Relaxed structures: Fm-3m Na2O(111) on P-3m1 Cs2PtC2(10-10)

9 cells of Na2O(111) on 4 of Cs2PtC2(10-10), with [1-10] along [1-210]; the film is strained by +3.6% and −2.7% in the plane and −0.1% along its normal. The learned potential PET-MAD placed the film on the substrate, for up to three pairs of terminations. DFT then relaxed up to 6 Å on each side of the interface, with the rest of the substrate held and the rest of the film rigid, and the same atoms of each slab alone.

The interface (40 C, 40 Cs, 108 Na, 54 O and 20 Pt atoms), relaxed in r2SCAN+rVV10:
262
Lattice="0 11.2763 0 -10.3974 -5.6382 0 0 0 56" pbc="T T F"
Cs -6.789 -2.799 7.103
Cs -6.789 2.84 7.103
Cs -1.591 2.84 7.103
Cs -1.591 8.478 7.103
Pt -10.108 0.009 8.665
C -8.142 0.009 8.675
C -6.875 0.014 8.695
Pt -4.909 0.01 8.665
C -2.943 0.009 8.675
C -1.677 0.014 8.695
Pt -10.108 5.648 8.665
C -8.142 5.647 8.675
Pt -4.909 5.648 8.665
C -2.943 5.647 8.675
C -6.875 5.652 8.695
C -1.677 5.652 8.695
Cs -8.965 -2.815 10.349
Cs -8.965 2.823 10.349
Cs -3.767 2.823 10.349
Cs -3.767 8.461 10.349
Cs -6.638 0 11.918
Cs -1.439 0 11.918
Cs -6.638 5.638 11.918
Cs -1.439 5.638 11.918
C -8.433 -2.819 13.546
C -7.163 -2.819 13.546
Pt -5.199 -2.819 13.546
C -8.433 2.819 13.546
C -7.163 2.819 13.546
Pt -5.199 2.819 13.546
C -3.234 2.819 13.546
C -1.965 2.819 13.546
Pt 0 2.819 13.546
C -3.234 8.457 13.546
C -1.965 8.457 13.546
Pt 0 8.457 13.546
Cs -8.958 0 15.173
Cs -3.76 0 15.173
Cs -8.958 5.638 15.173
Cs -3.76 5.638 15.173
Cs -6.638 -2.819 16.801
Cs -6.638 2.819 16.801
Cs -1.439 2.819 16.801
Cs -1.439 8.457 16.801
C -8.433 0 18.428
C -7.163 0 18.428
Pt -5.199 0 18.428
C -3.234 0 18.428
C -1.965 0 18.428
Pt 0 0 18.428
C -8.433 5.638 18.428
C -7.163 5.638 18.428
Pt -5.199 5.638 18.428
C -3.234 5.638 18.428
C -1.965 5.638 18.428
Pt 0 5.638 18.428
Cs -8.958 -2.819 20.056
Cs -8.958 2.819 20.056
Cs -3.76 2.819 20.056
Cs -3.76 8.457 20.056
Cs -6.638 0 21.684
Cs -1.439 0 21.684
Cs -6.638 5.638 21.684
Cs -1.439 5.638 21.684
C -8.433 -2.819 23.311
C -7.163 -2.819 23.311
Pt -5.199 -2.819 23.311
C -8.433 2.819 23.311
C -7.163 2.819 23.311
Pt -5.199 2.819 23.311
C -3.234 2.819 23.311
C -1.965 2.819 23.311
Pt 0 2.819 23.311
C -3.234 8.457 23.311
C -1.965 8.457 23.311
Pt 0 8.457 23.311
Cs -8.939 0.006 24.975
Cs -3.815 -0.017 24.962
Cs -8.931 5.627 24.976
Cs -3.816 5.651 24.956
Cs -1.357 2.811 26.423
Cs -1.421 8.453 26.451
Cs -6.554 2.812 26.609
Cs -6.759 -2.824 26.685
C -2.33 5.654 28.138
C -3.595 -0.028 28.191
C -2.331 -0.03 28.15
Pt -0.365 0.009 28.174
Pt -0.365 5.61 28.167
C -3.595 5.654 28.18
C -8.792 -0.101 28.251
C -7.528 -0.074 28.318
Pt -5.556 -0.037 28.304
C -8.792 5.715 28.253
C -7.527 5.692 28.316
Pt -5.556 5.664 28.297
Cs -9.086 2.806 29.497
Cs -3.49 2.816 29.45
Cs -3.437 8.447 29.581
Cs -9.73 -2.829 29.917
Na -7.583 -0.704 30.915
Na -7.584 6.309 30.912
Na -1.26 6.344 31.208
Na -1.254 10.532 31.209
Na -4.947 0.75 31.418
Na -4.954 4.849 31.429
Na -5.059 8.436 31.94
Na -1.599 2.796 32.028
O -0.218 8.436 32.138
O -7.249 -2.838 32.236
Na -8.309 2.799 32.273
O -3.809 2.8 32.298
O -3.841 -1.028 32.379
O -7.157 0.921 32.43
O -0.444 0.996 32.398
O -0.443 4.6 32.391
O -7.159 4.679 32.428
O -3.841 6.625 32.38
Na -9.419 -2.841 33.039
Na -9.48 0.613 33.016
Na -9.479 4.985 33.021
Na -2.471 8.437 33.006
Na -2.69 0.762 33.142
Na -5.903 2.796 33.126
Na -2.688 4.834 33.141
Na -6.136 -0.914 33.249
Na -6.141 6.516 33.25
Na -0.262 8.436 34.565
Na -7.304 -2.837 34.736
Na -3.792 -1.026 34.726
Na -0.371 0.96 34.712
Na -3.763 2.799 34.714
Na -0.37 4.637 34.709
Na -3.792 6.623 34.725
Na -7.257 0.948 34.762
Na -7.255 4.649 34.761
O -9.568 -2.839 35.51
O -6.124 -0.977 35.539
O -9.559 0.914 35.46
O -2.658 0.909 35.515
O -6.092 2.799 35.522
O -9.558 4.683 35.461
O -2.657 4.688 35.514
O -6.125 6.575 35.538
O -2.605 8.436 35.49
Na -8.432 -0.957 36.294
Na -4.938 0.911 36.293
Na -8.444 2.799 36.296
Na -1.493 2.799 36.307
Na -4.937 4.686 36.293
Na -8.432 6.554 36.293
Na -1.459 6.579 36.263
Na -4.964 8.437 36.317
Na -1.459 10.294 36.263
Na -9.613 -2.84 37.876
Na -6.147 -0.96 37.876
Na -9.613 0.919 37.876
Na -2.682 0.919 37.876
Na -6.147 2.799 37.876
Na -9.613 4.678 37.876
Na -2.682 4.678 37.876
Na -6.147 6.557 37.876
Na -2.682 8.437 37.876
O -8.452 -0.96 38.666
O -4.987 0.92 38.666
O -8.452 2.799 38.666
O -1.521 2.799 38.666
O -4.987 4.678 38.666
O -8.452 6.558 38.666
O -1.521 6.558 38.666
O -4.987 8.437 38.666
O -1.521 10.317 38.666
Na -7.291 -2.839 39.451
Na -3.826 -0.959 39.451
Na -7.291 0.92 39.451
Na -0.36 0.92 39.451
Na -3.826 2.8 39.451
Na -7.291 4.679 39.451
Na -0.36 4.679 39.451
Na -3.826 6.558 39.451
Na -0.36 8.438 39.451
Na -8.458 -0.96 41.026
Na -4.992 0.919 41.026
Na -8.458 2.799 41.026
Na -1.526 2.799 41.026
Na -4.992 4.678 41.026
Na -8.458 6.557 41.026
Na -1.526 6.557 41.026
Na -4.992 8.437 41.026
Na -1.526 10.316 41.026
O -7.297 -2.839 41.816
O -3.831 -0.96 41.816
O -7.297 0.92 41.816
O -0.365 0.92 41.816
O -3.831 2.799 41.816
O -7.297 4.678 41.816
O -0.365 4.678 41.816
O -3.831 6.558 41.816
O -0.365 8.437 41.816
Na -9.602 -2.839 42.602
Na -6.136 -0.959 42.602
Na -9.602 0.92 42.602
Na -2.67 0.92 42.602
Na -6.136 2.8 42.602
Na -9.602 4.679 42.602
Na -2.67 4.679 42.602
Na -6.136 6.558 42.602
Na -2.67 8.438 42.602
Na -7.303 -2.84 44.176
Na -3.837 -0.96 44.176
Na -7.303 0.919 44.176
Na -0.371 0.919 44.176
Na -3.837 2.799 44.176
Na -7.303 4.678 44.176
Na -0.371 4.678 44.176
Na -3.837 6.557 44.176
Na -0.371 8.437 44.176
O -9.618 -2.84 44.962
O -6.152 -0.96 44.962
O -9.618 0.919 44.962
O -2.686 0.919 44.962
O -6.152 2.798 44.962
O -9.618 4.678 44.962
O -2.686 4.678 44.962
O -6.152 6.557 44.962
O -2.686 8.437 44.962
Na -8.469 -0.961 45.742
Na -5.003 0.918 45.742
Na -8.469 2.798 45.742
Na -1.537 2.798 45.742
Na -5.003 4.677 45.742
Na -8.469 6.557 45.742
Na -1.537 6.557 45.742
Na -5.003 8.436 45.742
Na -1.537 10.316 45.742
Na -9.664 -2.839 47.312
Na -6.198 -0.96 47.312
Na -9.664 0.92 47.312
Na -2.732 0.92 47.312
Na -6.198 2.799 47.312
Na -9.664 4.678 47.312
Na -2.732 4.678 47.312
Na -6.198 6.558 47.312
Na -2.732 8.437 47.312
O -8.506 -0.96 48.115
O -5.04 0.92 48.115
O -8.506 2.799 48.115
O -1.574 2.799 48.115
O -5.04 4.678 48.115
O -8.506 6.558 48.115
O -1.574 6.558 48.115
O -5.04 8.437 48.115
O -1.574 10.316 48.115
Na -7.382 -2.842 48.937
Na -3.916 -0.962 48.937
Na -7.382 0.917 48.937
Na -0.45 0.917 48.937
Na -3.916 2.797 48.937
Na -7.382 4.676 48.937
Na -0.45 4.676 48.937
Na -3.916 6.555 48.937
Na -0.45 8.435 48.937

The strained slab of Fm-3m Na2O(111) alone (108 Na and 54 O atoms), relaxed in r2SCAN+rVV10:
162
Lattice="0 11.2763 0 -10.3974 -5.6382 0 0 0 30.72" pbc="T T F"
Na -8.345 -0.96 6.661
Na -4.879 0.918 6.661
Na -8.344 2.798 6.662
Na -1.415 2.798 6.661
Na -4.879 4.678 6.661
Na -8.343 6.556 6.66
Na -1.414 6.557 6.661
Na -4.878 8.436 6.661
Na -1.414 10.315 6.66
O -7.219 -2.84 7.472
O -3.754 -0.961 7.472
O -7.219 0.919 7.472
O -0.289 0.919 7.472
O -3.753 2.798 7.472
O -7.219 4.678 7.472
O -0.288 4.677 7.472
O -3.753 6.557 7.473
O -0.288 8.436 7.472
Na -9.526 -2.841 8.258
Na -6.06 -0.961 8.26
Na -9.527 0.919 8.259
Na -2.593 0.918 8.26
Na -6.058 2.797 8.26
Na -9.528 4.678 8.26
Na -2.593 4.677 8.26
Na -6.059 6.558 8.261
Na -2.594 8.436 8.261
Na -7.26 -2.84 9.837
Na -3.793 -0.96 9.837
Na -7.259 0.919 9.836
Na -0.327 0.92 9.838
Na -3.793 2.798 9.838
Na -7.259 4.677 9.835
Na -0.326 4.677 9.837
Na -3.792 6.556 9.838
Na -0.327 8.436 9.838
O -9.571 -2.84 10.63
O -6.106 -0.961 10.63
O -9.571 0.919 10.63
O -2.639 0.919 10.63
O -6.105 2.798 10.63
O -9.571 4.678 10.63
O -2.639 4.677 10.63
O -6.105 6.557 10.63
O -2.64 8.436 10.63
Na -8.416 -0.96 11.419
Na -4.951 0.919 11.419
Na -8.416 2.798 11.419
Na -1.485 2.798 11.42
Na -4.952 4.678 11.419
Na -8.415 6.556 11.419
Na -1.485 6.557 11.419
Na -4.951 8.436 11.419
Na -1.485 10.315 11.419
Na -9.616 -2.84 12.994
Na -6.151 -0.961 12.994
Na -9.616 0.919 12.994
Na -2.685 0.919 12.994
Na -6.151 2.798 12.994
Na -9.616 4.677 12.994
Na -2.685 4.677 12.994
Na -6.151 6.557 12.994
Na -2.685 8.436 12.994
O -8.455 -0.96 13.784
O -4.989 0.919 13.784
O -8.455 2.798 13.784
O -1.524 2.798 13.784
O -4.989 4.678 13.784
O -8.455 6.557 13.784
O -1.524 6.557 13.784
O -4.989 8.437 13.784
O -1.524 10.316 13.784
Na -7.294 -2.839 14.569
Na -3.829 -0.96 14.569
Na -7.294 0.919 14.569
Na -0.363 0.919 14.569
Na -3.829 2.799 14.569
Na -7.294 4.678 14.569
Na -0.363 4.678 14.569
Na -3.829 6.558 14.569
Na -0.363 8.437 14.569
Na -8.461 -0.961 16.144
Na -4.995 0.919 16.144
Na -8.461 2.798 16.144
Na -1.529 2.798 16.144
Na -4.995 4.677 16.144
Na -8.461 6.557 16.144
Na -1.529 6.557 16.144
Na -4.995 8.436 16.144
Na -1.529 10.316 16.144
O -7.3 -2.84 16.934
O -3.834 -0.96 16.934
O -7.3 0.919 16.934
O -0.368 0.919 16.934
O -3.834 2.798 16.934
O -7.3 4.678 16.934
O -0.368 4.678 16.934
O -3.834 6.557 16.934
O -0.368 8.437 16.934
Na -9.605 -2.839 17.72
Na -6.139 -0.96 17.72
Na -9.605 0.919 17.72
Na -2.673 0.919 17.72
Na -6.139 2.799 17.72
Na -9.605 4.678 17.72
Na -2.673 4.678 17.72
Na -6.139 6.558 17.72
Na -2.673 8.437 17.72
Na -7.306 -2.84 19.294
Na -3.84 -0.961 19.294
Na -7.306 0.918 19.294
Na -0.374 0.919 19.294
Na -3.84 2.798 19.294
Na -7.306 4.677 19.294
Na -0.374 4.677 19.294
Na -3.84 6.557 19.294
Na -0.374 8.436 19.294
O -9.621 -2.841 20.08
O -6.155 -0.961 20.08
O -9.621 0.918 20.08
O -2.689 0.918 20.08
O -6.155 2.798 20.08
O -9.621 4.677 20.08
O -2.689 4.677 20.08
O -6.155 6.556 20.08
O -2.689 8.436 20.08
Na -8.472 -0.962 20.86
Na -5.006 0.918 20.86
Na -8.472 2.797 20.86
Na -1.54 2.797 20.86
Na -5.006 4.677 20.86
Na -8.472 6.556 20.86
Na -1.54 6.556 20.86
Na -5.006 8.435 20.86
Na -1.54 10.315 20.86
Na -9.667 -2.84 22.43
Na -6.201 -0.961 22.43
Na -9.667 0.919 22.43
Na -2.735 0.919 22.43
Na -6.201 2.798 22.43
Na -9.667 4.678 22.43
Na -2.735 4.678 22.43
Na -6.201 6.557 22.43
Na -2.735 8.437 22.43
O -8.509 -0.961 23.233
O -5.043 0.919 23.233
O -8.509 2.798 23.233
O -1.577 2.798 23.233
O -5.043 4.678 23.233
O -8.509 6.557 23.233
O -1.577 6.557 23.233
O -5.043 8.436 23.233
O -1.577 10.316 23.233
Na -7.385 -2.842 24.055
Na -3.919 -0.963 24.055
Na -7.385 0.916 24.055
Na -0.453 0.916 24.055
Na -3.919 2.796 24.055
Na -7.385 4.675 24.055
Na -0.453 4.675 24.055
Na -3.919 6.555 24.055
Na -0.453 8.434 24.055
